Relaxed crystal structures

La4O5 (R-3m), relaxed in r2SCAN:
{"group": "R-3m", "cell": {"a": 3.959, "c": 37.978}, "sites": [["La", "6c", 0, 0, 0.208], ["La", "6c", 0, 0, 0.3723], ["O", "3a", 0, 0, 0], ["O", "6c", 0, 0, 0.1413], ["O", "6c", 0, 0, 0.2747]]}

La4O5 (I4/m), relaxed in r2SCAN:
{"group": "I4/m", "cell": {"a": 8.125, "c": 5.02}, "sites": [["La", "8h", 0.3965, 0.2087, 0], ["O", "2b", 0, 0, 0.5], ["O", "8h", 0.1035, 0.3223, 0]]}

La4O5 (R-3m), relaxed in r2SCAN:
{"group": "R-3m", "cell": {"a": 3.805, "c": 36.457}, "sites": [["La", "6c", 0, 0, 0.2959], ["La", "6c", 0, 0, 0.1221], ["O", "3a", 0, 0, 0], ["O", "6c", 0, 0, 0.4117], ["O", "6c", 0, 0, 0.1913]]}

La4O5 (P-3m1), relaxed in r2SCAN:
{"group": "P-3m1", "cell": {"a": 3.923, "c": 98.485}, "sites": [["La", "2d", "1/3", "2/3", 0.0158], ["La", "2d", "1/3", "2/3", 0.0783], ["La", "2d", "1/3", "2/3", 0.1408], ["La", "2d", "1/3", "2/3", 0.2032], ["La", "2d", "1/3", "2/3", 0.2657], ["La", "2d", "1/3", "2/3", 0.3281], ["La", "2d", "1/3", "2/3", 0.3907], ["La", "2d", "1/3", "2/3", 0.9534], ["La", "2d", "1/3", "2/3", 0.8909], ["La", "2d", "1/3", "2/3", 0.8285], ["La", "2d", "1/3", "2/3", 0.766], ["La", "2d", "1/3", "2/3", 0.7036], ["La", "2d", "1/3", "2/3", 0.6411], ["La", "2d", "1/3", "2/3", 0.5794], ["La", "2c", 0, 0, 0.4536], ["La", "2d", "1/3", "2/3", 0.4843], ["O", "2d", "1/3", "2/3", 0.9909], ["O", "2d", "1/3", "2/3", 0.0534], ["O", "2d", "1/3", "2/3", 0.1158], ["O", "2d", "1/3", "2/3", 0.1783], ["O", "2d", "1/3", "2/3", 0.2407], ["O", "2d", "1/3", "2/3", 0.3032], ["O", "2d", "1/3", "2/3", 0.3656], ["O", "2d", "1/3", "2/3", 0.9285], ["O", "2d", "1/3", "2/3", 0.866], ["O", "2d", "1/3", "2/3", 0.8035], ["O", "2d", "1/3", "2/3", 0.7411], ["O", "2d", "1/3", "2/3", 0.6786], ["O", "2d", "1/3", "2/3", 0.6161], ["O", "2c", 0, 0, 0.0312], ["O", "2c", 0, 0, 0.0937], ["O", "2c", 0, 0, 0.1561], ["O", "2c", 0, 0, 0.2186], ["O", "2c", 0, 0, 0.2811], ["O", "2c", 0, 0, 0.3435], ["O", "2c", 0, 0, 0.4063]]}

La4O5 (P-3m1), relaxed in r2SCAN:
{"group": "P-3m1", "cell": {"a": 3.937, "c": 86.616}, "sites": [["La", "2d", "1/3", "2/3", 0.0533], ["La", "2d", "1/3", "2/3", 0.124], ["La", "2d", "1/3", "2/3", 0.1947], ["La", "2d", "1/3", "2/3", 0.2654], ["La", "2d", "1/3", "2/3", 0.3361], ["La", "2d", "1/3", "2/3", 0.407], ["La", "2d", "1/3", "2/3", 0.9826], ["La", "2d", "1/3", "2/3", 0.9119], ["La", "2d", "1/3", "2/3", 0.8412], ["La", "2d", "1/3", "2/3", 0.7705], ["La", "2d", "1/3", "2/3", 0.6998], ["La", "2d", "1/3", "2/3", 0.6291], ["La", "2d", "1/3", "2/3", 0.5522], ["La", "2d", "1/3", "2/3", 0.4822], ["O", "2d", "1/3", "2/3", 0.025], ["O", "2d", "1/3", "2/3", 0.0957], ["O", "2d", "1/3", "2/3", 0.1664], ["O", "2d", "1/3", "2/3", 0.2371], ["O", "2d", "1/3", "2/3", 0.3078], ["O", "2d", "1/3", "2/3", 0.3784], ["O", "2d", "1/3", "2/3", 0.9543], ["O", "2d", "1/3", "2/3", 0.8836], ["O", "2d", "1/3", "2/3", 0.8129], ["O", "2d", "1/3", "2/3", 0.7422], ["O", "2d", "1/3", "2/3", 0.6715], ["O", "2d", "1/3", "2/3", 0.6005], ["O", "1a", 0, 0, 0], ["O", "2c", 0, 0, 0.0707], ["O", "2c", 0, 0, 0.1414], ["O", "2c", 0, 0, 0.2121], ["O", "2c", 0, 0, 0.2828], ["O", "2c", 0, 0, 0.3535]]}

La4O5 (P2/m), relaxed in r2SCAN:
{"group": "P2/m", "cell": {"a": 6.944, "b": 3.956, "c": 6.282, "beta": 89.83}, "sites": [["La", "2m", 0.3295, 0, 0.2636], ["La", "2n", 0.8411, 0.5, 0.2469], ["O", "2m", 0.3348, 0, 0.6514], ["O", "2n", 0.834, 0.5, 0.6389], ["O", "1a", 0, 0, 0]]}

La4O5 (P-3m1), relaxed in r2SCAN:
{"group": "P-3m1", "cell": {"a": 3.942, "c": 49.667}, "sites": [["La", "2d", "1/3", "2/3", 0.0313], ["La", "2d", "1/3", "2/3", 0.1543], ["La", "2d", "1/3", "2/3", 0.2774], ["La", "2d", "1/3", "2/3", 0.4008], ["La", "2d", "1/3", "2/3", 0.9082], ["La", "2d", "1/3", "2/3", 0.7851], ["La", "2d", "1/3", "2/3", 0.662], ["La", "2d", "1/3", "2/3", 0.5288], ["O", "2d", "1/3", "2/3", 0.982], ["O", "2d", "1/3", "2/3", 0.1051], ["O", "2d", "1/3", "2/3", 0.2281], ["O", "2d", "1/3", "2/3", 0.3511], ["O", "2d", "1/3", "2/3", 0.8589], ["O", "2d", "1/3", "2/3", 0.7358], ["O", "2d", "1/3", "2/3", 0.6121], ["O", "2c", 0, 0, 0.0615], ["O", "2c", 0, 0, 0.1846], ["O", "2c", 0, 0, 0.3077]]}

La4O5 (P-3m1), relaxed in r2SCAN+rVV10:
{"group": "P-3m1", "cell": {"a": 3.973, "c": 12.714}, "sites": [["La", "2d", "1/3", "2/3", 0.3564], ["La", "2d", "1/3", "2/3", 0.885], ["O", "2d", "1/3", "2/3", 0.1649], ["O", "2d", "1/3", "2/3", 0.6926], ["O", "1a", 0, 0, 0]]}

La4O5 (P-3m1), relaxed in r2SCAN+rVV10:
{"group": "P-3m1", "cell": {"a": 3.928, "c": 85.871}, "sites": [["La", "2d", "1/3", "2/3", 0.0534], ["La", "2d", "1/3", "2/3", 0.1241], ["La", "2d", "1/3", "2/3", 0.1949], ["La", "2d", "1/3", "2/3", 0.2656], ["La", "2d", "1/3", "2/3", 0.3364], ["La", "2d", "1/3", "2/3", 0.4073], ["La", "2d", "1/3", "2/3", 0.9827], ["La", "2d", "1/3", "2/3", 0.9119], ["La", "2d", "1/3", "2/3", 0.8412], ["La", "2d", "1/3", "2/3", 0.7704], ["La", "2d", "1/3", "2/3", 0.6997], ["La", "2d", "1/3", "2/3", 0.6289], ["La", "2d", "1/3", "2/3", 0.552], ["La", "2d", "1/3", "2/3", 0.4822], ["O", "2d", "1/3", "2/3", 0.025], ["O", "2d", "1/3", "2/3", 0.0957], ["O", "2d", "1/3", "2/3", 0.1665], ["O", "2d", "1/3", "2/3", 0.2372], ["O", "2d", "1/3", "2/3", 0.308], ["O", "2d", "1/3", "2/3", 0.3787], ["O", "2d", "1/3", "2/3", 0.9542], ["O", "2d", "1/3", "2/3", 0.8835], ["O", "2d", "1/3", "2/3", 0.8128], ["O", "2d", "1/3", "2/3", 0.742], ["O", "2d", "1/3", "2/3", 0.6713], ["O", "2d", "1/3", "2/3", 0.6001], ["O", "1a", 0, 0, 0], ["O", "2c", 0, 0, 0.0707], ["O", "2c", 0, 0, 0.1415], ["O", "2c", 0, 0, 0.2122], ["O", "2c", 0, 0, 0.283], ["O", "2c", 0, 0, 0.3537]]}

La4O5 (P-3m1), relaxed in r2SCAN:
{"group": "P-3m1", "cell": {"a": 3.926, "c": 74.209}, "sites": [["La", "2d", "1/3", "2/3", 0.021], ["La", "2d", "1/3", "2/3", 0.1038], ["La", "2d", "1/3", "2/3", 0.1866], ["La", "2d", "1/3", "2/3", 0.2694], ["La", "2d", "1/3", "2/3", 0.3522], ["La", "2d", "1/3", "2/3", 0.9382], ["La", "2d", "1/3", "2/3", 0.8554], ["La", "2d", "1/3", "2/3", 0.7726], ["La", "2d", "1/3", "2/3", 0.6898], ["La", "2d", "1/3", "2/3", 0.607], ["La", "2d", "1/3", "2/3", 0.4353], ["La", "2d", "1/3", "2/3", 0.5201], ["O", "2d", "1/3", "2/3", 0.9879], ["O", "2d", "1/3", "2/3", 0.0707], ["O", "2d", "1/3", "2/3", 0.1535], ["O", "2d", "1/3", "2/3", 0.2363], ["O", "2d", "1/3", "2/3", 0.3192], ["O", "2d", "1/3", "2/3", 0.4026], ["O", "2d", "1/3", "2/3", 0.9051], ["O", "2d", "1/3", "2/3", 0.8223], ["O", "2d", "1/3", "2/3", 0.7395], ["O", "2d", "1/3", "2/3", 0.6567], ["O", "2c", 0, 0, 0.0414], ["O", "2c", 0, 0, 0.1242], ["O", "2c", 0, 0, 0.207], ["O", "2c", 0, 0, 0.2898], ["O", "2c", 0, 0, 0.3728]]}

La4O5 (R-3m), relaxed in r2SCAN:
{"group": "R-3m", "cell": {"a": 3.939, "c": 150.267}, "sites": [["La", "6c", 0, 0, 0.034], ["La", "6c", 0, 0, 0.0749], ["La", "6c", 0, 0, 0.1156], ["La", "6c", 0, 0, 0.1563], ["La", "6c", 0, 0, 0.1971], ["La", "6c", 0, 0, 0.2378], ["La", "6c", 0, 0, 0.2785], ["La", "6c", 0, 0, 0.3431], ["O", "6c", 0, 0, 0.0504], ["O", "6c", 0, 0, 0.0912], ["O", "6c", 0, 0, 0.1319], ["O", "6c", 0, 0, 0.1726], ["O", "6c", 0, 0, 0.2133], ["O", "6c", 0, 0, 0.2541], ["O", "6c", 0, 0, 0.2949], ["O", "6c", 0, 0, 0.3982], ["O", "6c", 0, 0, 0.4389], ["O", "6c", 0, 0, 0.4796]]}
